Relaxed structures from a DFT study of an O vacancy in amorphous Ga2O3

They can include metastable forms and reference structures, such as a clean host or a free molecule. Learned potentials proposed many of the starting structures, and made any amorphous part.

A periodic cell (Ga72O107), relaxed in HSE06:
179
Lattice="12.8193 0 0 0 12.8193 0 0 0 12.8193" pbc="T T T"
O 3.894 7.862 0.064
Ga 8.302 9.449 0.12
O 12.11 9.714 0.111
Ga 6.141 1.864 0.285
O 10.584 2.323 0.307
Ga 11.501 3.907 0.313
O 2.785 12.61 0.334
O 8.149 3.976 0.504
O 5.747 0.047 0.601
O 1.796 9.78 0.614
Ga 1.641 1.159 0.732
O 8.166 11.215 0.713
Ga 1.86 4.639 0.903
O 10.53 12.259 0.912
Ga 4.793 6.443 0.961
O 0.547 7.324 0.992
Ga 3.176 10.972 1.088
Ga 11.55 6.843 1.332
O 6.617 5.689 1.371
O 8.571 8.262 1.409
O 0.108 0.375 1.463
O 2.021 2.822 1.492
Ga 11.194 1.138 1.609
O 11.04 5.117 1.678
Ga 0.265 9.138 1.789
O 3.581 5.449 1.882
O 6.301 2.504 2.016
Ga 7.354 7.211 2.12
O 5.606 7.848 2.126
O 4.832 10.735 2.072
Ga 7.287 4.051 2.206
Ga 9.106 12.027 2.174
O 12.029 2.821 2.474
O 11.507 8.207 2.534
Ga 5.611 12.419 2.457
O 1.064 5.017 2.615
O 12.446 10.558 2.845
O 4.373 0.964 2.89
O 2.38 11.328 2.914
O 9.842 0.821 2.967
Ga 0.532 12.174 3.025
Ga 1.036 2.998 3.069
O 1.581 8.41 3.082
O 7.346 12.261 3.074
Ga 5.354 9.352 3.152
O 8.815 3.987 3.287
Ga 10.768 3.963 3.323
O 1.64 0.978 3.474
Ga 5.103 2.563 3.535
Ga 1.473 6.602 3.526
O 9.472 10.759 3.502
O 5.829 4.398 3.642
Ga 4.111 5.146 3.634
Ga 10.929 9.556 3.712
O 7.837 6.694 3.818
O 6.968 9.459 4.088
Ga 2.327 9.728 4.098
Ga 3.2 12.805 4.06
O 3.484 3.461 4.167
O 4.072 9.075 4.415
Ga 7.855 11.068 4.456
O 12.418 0.04 4.557
Ga 8.637 5.235 4.63
O 3.02 6.304 4.564
O 4.838 12.011 4.583
O 10.519 5.393 4.655
Ga 9.71 1.258 4.779
O 10.893 2.72 4.876
O 0.979 3.071 4.936
Ga 8.098 8.178 4.891
O 9.914 8.282 4.856
O 0.46 6.772 5.138
O 5.77 2.037 5.227
Ga 0.843 1.192 5.317
O 1.611 10.833 5.275
O 11.601 10.027 5.441
Ga 5.826 0.253 5.687
O 2.52 0.553 5.818
O 8.408 2.096 5.806
Ga 2.584 3.55 5.782
Ga 11.654 6.263 5.821
Ga 11.734 11.797 5.884
O 7.42 12.184 5.866
O 10.064 12.605 5.938
O 7.572 4.911 6.051
Ga 4.236 8.669 6.219
Ga 6.588 3.316 6.289
O 8.577 9.951 6.31
Ga 1.906 6.772 6.388
Ga 11.597 3.155 6.499
O 7.295 7.629 6.483
O 2.435 8.546 6.473
Ga 10.378 9.174 6.552
O 12.342 4.79 6.79
O 12.794 1.801 6.94
O 2.365 5.019 6.918
O 5.474 9.841 6.879
Ga 6.332 6.061 7.048
Ga 1.528 10.557 7.034
O 5.236 4.485 7.053
O 10.901 7.398 7.137
Ga 8.803 11.755 7.237
O 3.227 2.634 7.266
O 4.78 7.226 7.289
O 0.105 11.876 7.295
O 4.986 0.233 7.398
Ga 7.197 9.278 7.428
Ga 3.168 0.77 7.533
Ga 8.834 2.093 7.586
O 10.364 3.077 7.911
O 10.428 10.538 7.939
O 3.097 11.217 7.906
O 7.235 2.87 8.013
Ga 5.232 11.33 7.957
O 0.943 6.819 8.131
Ga 3.658 4.149 8.322
O 7.195 11.108 8.321
O 8.947 0.43 8.367
Ga 0.599 5.008 8.368
O 0.636 9.8 8.512
Ga 0.158 1.203 8.666
O 6.766 5.804 8.873
Ga 10.931 6.822 8.899
Ga 12.005 11.037 8.855
O 1.949 0.768 9.002
Ga 4.281 7.358 9.078
O 7.572 8.798 9.187
O 11.687 0.066 9.287
Ga 6.613 3.97 9.332
O 11.748 5.207 9.32
O 2.913 8.548 9.34
O 1.765 4.028 9.37
Ga 0.934 8.192 9.363
O 3.705 5.69 9.484
Ga 3.123 10.341 9.545
O 4.891 3.339 9.666
Ga 10.919 3.564 9.741
O 4.978 10.597 9.665
O 9.349 6.657 9.772
Ga 10.034 0.559 9.85
O 12.5 2.597 9.852
O 11.835 8.081 9.879
Ga 7.371 7.16 10.012
Ga 6.896 10.35 10.081
O 9.685 2.274 10.355
O 5.45 7.757 10.417
O 2.015 11.22 10.73
Ga 2.33 0.219 10.82
O 4.148 0.554 10.812
O 12.078 10.788 10.794
O 7.498 3.869 10.908
Ga 1.159 3.158 10.965
O 6.745 11.978 11.007
Ga 3.599 5.088 11.205
O 1.175 8.454 11.225
O 9.589 12.249 11.178
Ga 4.617 2.378 11.272
Ga 9.608 6.069 11.501
O 3.039 3.367 11.613
O 10.352 4.389 11.585
Ga 11.297 8.638 11.553
O 1.253 1.388 11.71
O 7.826 6.565 11.758
O 6.846 9.39 11.802
O 9.748 9.648 11.8
Ga 0.821 10.214 11.804
Ga 5.051 8.888 11.863
Ga 5.076 12.113 11.851
Ga 8.987 2.84 12.044
O 5.132 5.387 12.195
O 4.252 10.52 12.248
Ga 10.802 11.206 12.213
Ga 8.052 12.47 12.185
Ga 6.953 5.001 12.301
O 2.312 5.831 12.322
O 10.832 7.068 12.444
O 0.385 4.038 12.489
O 7.9 1.404 12.579
Ga 1.999 7.645 12.675

A periodic cell (Ga72O107), relaxed in r2SCAN:
179
Lattice="12.8193 0 0 0 12.8193 0 0 0 12.8193" pbc="T T T"
O 3.854 7.942 0.098
Ga 8.31 9.389 0.096
O 12.104 9.708 0.1
O 10.618 2.313 0.274
Ga 11.507 3.909 0.339
O 2.782 12.62 0.418
O 8.096 3.835 0.538
O 1.773 9.836 0.643
O 5.761 0.073 0.685
Ga 6.518 1.758 0.652
O 8.163 11.157 0.687
Ga 1.657 1.204 0.753
Ga 1.854 4.699 0.903
Ga 4.782 6.476 0.928
O 10.508 12.25 0.87
O 0.585 7.357 1.073
Ga 3.187 10.961 1.094
Ga 11.56 6.851 1.339
O 0.097 0.385 1.41
O 6.574 5.612 1.367
O 8.585 8.198 1.389
O 2.027 2.881 1.47
Ga 11.177 1.131 1.576
O 11.019 5.132 1.686
O 3.552 5.471 1.832
Ga 0.272 9.179 1.837
Ga 7.341 7.149 2.072
O 5.598 7.828 2.128
O 4.758 10.741 2.127
Ga 9.09 12.004 2.144
Ga 7.315 4.054 2.275
O 6.604 2.337 2.375
O 12.038 2.841 2.448
O 11.5 8.213 2.538
O 1.048 5.067 2.628
Ga 5.564 12.412 2.561
O 4.332 1.047 2.83
O 12.376 10.608 2.817
O 9.837 0.808 2.938
Ga 0.482 12.217 2.974
Ga 1.054 3.039 3.071
O 2.269 11.4 3.14
O 7.341 12.233 3.06
O 1.534 8.546 3.207
Ga 5.275 9.317 3.172
O 8.859 4.01 3.319
Ga 10.8 3.979 3.328
O 1.591 1.102 3.44
Ga 1.448 6.696 3.514
O 9.448 10.745 3.489
Ga 5.112 2.579 3.577
O 5.778 4.406 3.622
Ga 4.059 5.156 3.595
Ga 10.895 9.55 3.693
O 7.822 6.664 3.792
Ga 3.17 0.101 4
O 3.431 3.463 4.135
O 6.922 9.448 4.089
Ga 2.157 9.846 4.416
Ga 7.834 11.051 4.45
O 12.437 0.001 4.55
O 3.009 6.339 4.535
O 4.001 9.135 4.455
O 4.852 12.104 4.514
Ga 9.681 1.272 4.74
Ga 8.686 5.263 4.656
O 10.562 5.406 4.67
O 9.889 8.278 4.843
O 10.904 2.701 4.868
Ga 8.072 8.162 4.85
O 0.927 3.108 4.956
O 0.469 6.798 5.162
Ga 0.8 1.217 5.305
O 5.714 2.058 5.276
O 11.626 10 5.402
Ga 5.84 0.278 5.695
O 2.442 0.424 5.773
O 8.385 2.094 5.79
Ga 2.562 3.537 5.765
Ga 11.676 6.276 5.851
Ga 11.673 11.781 5.869
O 7.406 12.175 5.862
O 10.034 12.613 5.9
O 7.609 4.908 6.063
Ga 4.282 8.633 6.205
Ga 6.612 3.314 6.288
O 8.594 9.969 6.324
Ga 1.933 6.729 6.387
Ga 11.606 3.162 6.49
O 7.339 7.615 6.473
Ga 10.386 9.163 6.538
O 2.512 8.45 6.592
O 12.349 4.793 6.806
Ga 1.565 10.52 6.762
O 2.403 4.995 6.905
O 5.509 9.834 6.853
O 12.8 1.802 6.951
O 5.25 4.481 7.024
Ga 6.366 6.052 7.056
O 0.183 11.821 7.143
O 3.21 2.573 7.217
O 10.879 7.395 7.151
Ga 8.79 11.748 7.226
O 4.843 7.214 7.288
O 4.996 0.233 7.388
Ga 7.218 9.249 7.434
Ga 3.147 0.687 7.484
Ga 8.851 2.08 7.572
O 3.093 11.259 7.775
O 10.367 3.086 7.902
O 10.518 10.558 7.888
Ga 5.252 11.321 7.933
O 7.248 2.841 8.006
O 0.928 6.808 8.133
O 8.971 0.414 8.348
Ga 3.672 4.136 8.26
O 7.202 11.103 8.33
Ga 0.566 5.013 8.395
O 0.783 9.849 8.487
Ga 0.21 1.278 8.695
Ga 12.117 11.033 8.798
O 6.772 5.793 8.886
Ga 10.892 6.836 8.929
O 1.985 0.766 9.014
Ga 4.27 7.362 9.048
O 11.753 0.06 9.176
O 7.552 8.771 9.198
O 1.735 3.976 9.321
Ga 6.661 3.959 9.323
O 11.719 5.217 9.345
Ga 0.945 8.205 9.342
O 3.664 5.692 9.429
O 2.912 8.539 9.396
Ga 3.028 10.358 9.405
O 4.909 3.335 9.581
O 4.92 10.618 9.635
Ga 10.107 0.522 9.802
Ga 10.89 3.572 9.753
O 9.33 6.694 9.841
O 11.836 8.127 9.834
O 12.472 2.596 9.904
Ga 7.325 7.138 10.085
Ga 6.849 10.328 10.072
O 9.711 2.219 10.335
O 5.421 7.783 10.398
O 2.075 11.235 10.737
Ga 2.355 0.227 10.835
O 12.139 10.836 10.768
O 4.184 0.638 10.93
O 7.615 3.852 10.852
Ga 1.137 3.197 10.974
O 6.744 11.975 11.008
O 9.648 12.16 11.083
Ga 4.482 2.465 11.154
Ga 3.556 5.199 11.185
O 1.125 8.473 11.238
Ga 11.317 8.586 11.547
O 2.986 3.469 11.576
O 10.33 4.368 11.602
Ga 9.528 6.032 11.561
O 1.298 1.418 11.718
O 7.737 6.438 11.807
Ga 5.012 8.912 11.84
O 6.835 9.36 11.791
O 9.761 9.602 11.78
Ga 0.828 10.25 11.796
Ga 5.123 12.155 11.924
Ga 9.02 2.821 12.016
O 5.103 5.585 12.097
Ga 8.145 12.371 12.114
Ga 10.843 11.161 12.196
Ga 6.788 4.75 12.304
O 2.249 5.896 12.291
O 4.285 10.568 12.29
O 10.856 7.019 12.436
O 5.6 2.952 12.483
O 0.373 4.084 12.488
O 8.071 1.283 12.611
Ga 1.982 7.696 12.685

A periodic cell (Ga72O107), relaxed in HSE06:
179
Lattice="12.8193 0 0 0 12.8193 0 0 0 12.8193" pbc="T T T"
O 3.856 7.933 0.091
Ga 8.303 9.405 0.09
O 12.109 9.703 0.086
O 10.611 2.33 0.288
Ga 11.5 3.923 0.328
O 2.776 12.619 0.433
O 8.08 3.834 0.531
Ga 6.517 1.761 0.647
O 1.771 9.841 0.645
O 5.754 0.081 0.682
O 8.172 11.172 0.675
Ga 1.65 1.2 0.75
Ga 1.852 4.695 0.915
Ga 4.782 6.47 0.929
O 10.514 12.256 0.861
O 0.576 7.368 1.059
Ga 3.189 10.958 1.079
Ga 11.559 6.859 1.336
O 0.094 0.4 1.431
O 6.578 5.624 1.366
O 8.555 8.21 1.375
O 2.008 2.876 1.472
Ga 11.174 1.137 1.575
O 11.039 5.137 1.685
O 3.558 5.462 1.83
Ga 0.274 9.177 1.838
Ga 7.329 7.16 2.078
O 5.587 7.832 2.132
O 4.743 10.745 2.135
Ga 9.098 12.006 2.136
Ga 7.307 4.061 2.269
O 6.599 2.346 2.364
O 12.028 2.846 2.467
O 11.493 8.222 2.528
O 1.058 5.071 2.632
Ga 5.558 12.415 2.555
O 4.339 1.049 2.845
O 12.378 10.607 2.812
O 9.845 0.8 2.94
Ga 0.484 12.214 2.982
O 7.337 12.233 3.041
Ga 1.036 3.028 3.071
O 1.521 8.534 3.217
Ga 5.266 9.319 3.176
O 2.26 11.399 3.166
O 8.858 4.037 3.305
Ga 10.794 3.987 3.33
O 1.593 1.1 3.448
Ga 1.456 6.688 3.535
O 9.442 10.745 3.479
Ga 5.123 2.578 3.584
O 5.778 4.406 3.608
Ga 4.058 5.146 3.589
Ga 10.893 9.554 3.689
O 7.828 6.684 3.792
Ga 3.171 0.096 4.002
O 6.917 9.455 4.089
O 3.454 3.461 4.154
Ga 2.155 9.836 4.421
Ga 7.826 11.059 4.426
O 3.017 6.328 4.53
O 4 9.13 4.462
O 4.857 12.111 4.511
Ga 8.682 5.277 4.647
O 12.448 12.815 4.56
Ga 9.695 1.267 4.741
O 10.557 5.405 4.68
O 9.88 8.294 4.845
O 10.9 2.708 4.874
Ga 8.068 8.176 4.856
O 0.942 3.101 4.955
O 0.471 6.775 5.175
Ga 0.81 1.213 5.305
O 5.737 2.058 5.279
O 11.619 10.004 5.395
Ga 5.843 0.276 5.693
O 2.45 0.428 5.777
O 8.398 2.084 5.787
Ga 2.566 3.541 5.768
O 7.408 12.168 5.848
Ga 11.678 6.261 5.864
Ga 11.676 11.778 5.873
O 10.038 12.607 5.897
O 7.603 4.913 6.049
Ga 4.278 8.623 6.209
Ga 6.617 3.321 6.293
O 8.595 9.964 6.343
Ga 1.924 6.718 6.403
Ga 11.61 3.152 6.493
O 7.333 7.621 6.47
Ga 10.388 9.165 6.534
O 2.515 8.428 6.591
O 12.353 4.781 6.817
Ga 1.565 10.524 6.772
O 12.806 1.797 6.947
O 2.421 4.997 6.906
O 5.499 9.825 6.862
O 5.265 4.482 7.038
Ga 6.374 6.055 7.061
O 0.178 11.812 7.15
O 3.21 2.581 7.223
O 10.884 7.395 7.152
Ga 8.783 11.745 7.213
O 4.854 7.214 7.298
O 4.989 0.222 7.378
Ga 7.211 9.252 7.435
Ga 3.152 0.701 7.481
Ga 8.855 2.071 7.564
O 3.091 11.251 7.784
O 10.373 3.066 7.903
O 10.53 10.549 7.885
Ga 5.239 11.314 7.931
O 7.264 2.85 8
O 0.924 6.802 8.145
O 8.977 0.408 8.338
Ga 3.684 4.144 8.257
O 7.188 11.104 8.325
Ga 0.548 5.015 8.416
O 0.784 9.849 8.495
Ga 0.21 1.272 8.689
Ga 12.117 11.03 8.8
O 6.789 5.791 8.883
Ga 10.891 6.849 8.932
O 1.985 0.763 9.007
Ga 4.271 7.357 9.052
O 11.754 0.06 9.175
O 7.534 8.775 9.198
O 1.726 3.999 9.338
Ga 6.665 3.958 9.317
O 11.694 5.216 9.338
Ga 0.95 8.207 9.343
O 3.678 5.686 9.44
O 2.916 8.537 9.38
Ga 3.025 10.354 9.409
O 4.917 3.33 9.574
O 4.914 10.62 9.636
Ga 10.893 3.561 9.748
Ga 10.108 0.52 9.794
O 9.334 6.72 9.847
O 12.48 2.598 9.891
O 11.847 8.116 9.856
Ga 7.321 7.142 10.08
Ga 6.833 10.331 10.065
O 9.726 2.214 10.343
O 5.418 7.784 10.399
O 2.081 11.234 10.743
Ga 2.354 0.227 10.823
O 7.613 3.848 10.847
O 12.146 10.849 10.77
O 4.178 0.636 10.937
Ga 1.138 3.196 10.978
O 6.742 11.971 11.01
Ga 4.485 2.46 11.143
O 9.651 12.166 11.08
Ga 3.553 5.19 11.192
O 1.155 8.476 11.232
O 2.991 3.46 11.564
O 10.325 4.372 11.599
Ga 9.523 6.034 11.553
Ga 11.303 8.585 11.556
O 1.303 1.414 11.715
O 7.734 6.426 11.789
Ga 5.013 8.909 11.842
O 6.83 9.367 11.787
O 9.763 9.613 11.786
Ga 0.829 10.239 11.792
Ga 5.125 12.157 11.924
Ga 9.016 2.823 12.015
O 5.099 5.574 12.103
Ga 8.148 12.379 12.103
Ga 10.847 11.166 12.189
Ga 6.786 4.748 12.294
O 2.252 5.885 12.304
O 4.294 10.568 12.293
O 10.836 7.023 12.443
O 5.604 2.943 12.466
O 0.371 4.078 12.489
O 8.066 1.286 12.602
Ga 1.982 7.686 12.683
